Relaxed point defects in MgCdSi2P4 (I-4)

Each is one defect in a periodic cell, named by the atoms that it adds and removes. Nearby atoms may have rearranged, and its site needn't be the most stable one. Unless it was free, the lattice is the bulk crystal's, which may come from another functional.

One Si vacancy (Cd8Mg8P32Si15), relaxed in r2SCAN:
63
Lattice="-11.4038 0 0 0 -11.4038 0 17.1057 17.1057 10.3545" pbc="T T T"
Si -2.863 -8.518 0.019
Mg -5.732 -5.651 0.006
Si -2.878 -2.784 0.017
Mg -5.729 0.099 0.061
P 1.751 -4.34 1.216
P -7.359 -7.131 1.273
P -1.667 -7.086 1.28
P -4.019 -4.282 1.278
P -7.382 -1.384 1.288
P -1.667 -1.397 1.287
P 1.677 1.421 1.25
P -4.035 1.478 1.353
Cd -0.009 -2.954 2.478
Si 2.857 -5.765 2.604
Si -2.867 -5.703 2.603
Cd -5.714 -2.852 2.579
Si -2.855 0.002 2.592
Si 2.808 0.005 2.605
Cd -0.002 2.842 2.592
Cd -5.798 2.833 2.718
P 1.355 -1.253 3.791
P 4.257 -4.553 3.887
P -1.449 -4.526 3.893
P -4.308 -1.137 3.894
P -1.387 1.102 3.921
P -4.252 4.504 3.941
P 1.448 4.472 3.965
P 4.073 1.221 4.064
Mg 2.829 -2.856 5.12
Mg -2.882 -2.843 5.15
P 0.124 0.012 5.135
Si 5.66 0.04 5.183
Mg -2.773 2.838 5.216
Si -0.01 5.7 5.171
Si 5.674 5.677 5.187
Mg 2.503 2.739 5.596
P 10.273 9.993 6.34
P 1.195 7.144 6.435
P 4.527 9.933 6.414
P 6.875 1.448 6.452
P 4.475 4.234 6.452
P 10.315 4.247 6.48
P 6.862 7.122 6.456
Si 11.741 2.87 7.644
Si 5.714 2.879 7.744
Cd 8.591 5.678 7.736
Si 11.416 8.581 7.697
Cd 8.649 11.458 7.737
Cd 2.861 5.724 7.82
Si 5.712 8.551 7.764
Cd 3.001 11.308 7.914
P 9.996 7.423 9.025
P 7.142 9.764 9.022
P 10.15 13.149 8.962
P 7.134 4.014 9.079
P 4.297 7.414 9.107
P 12.772 9.762 9.075
P 4.266 13.147 9.065
P 12.792 4.147 9.195
Mg 5.712 5.698 10.345
Si 8.554 8.572 10.327
Mg 5.714 11.42 10.32
Si 8.644 14.242 10.293
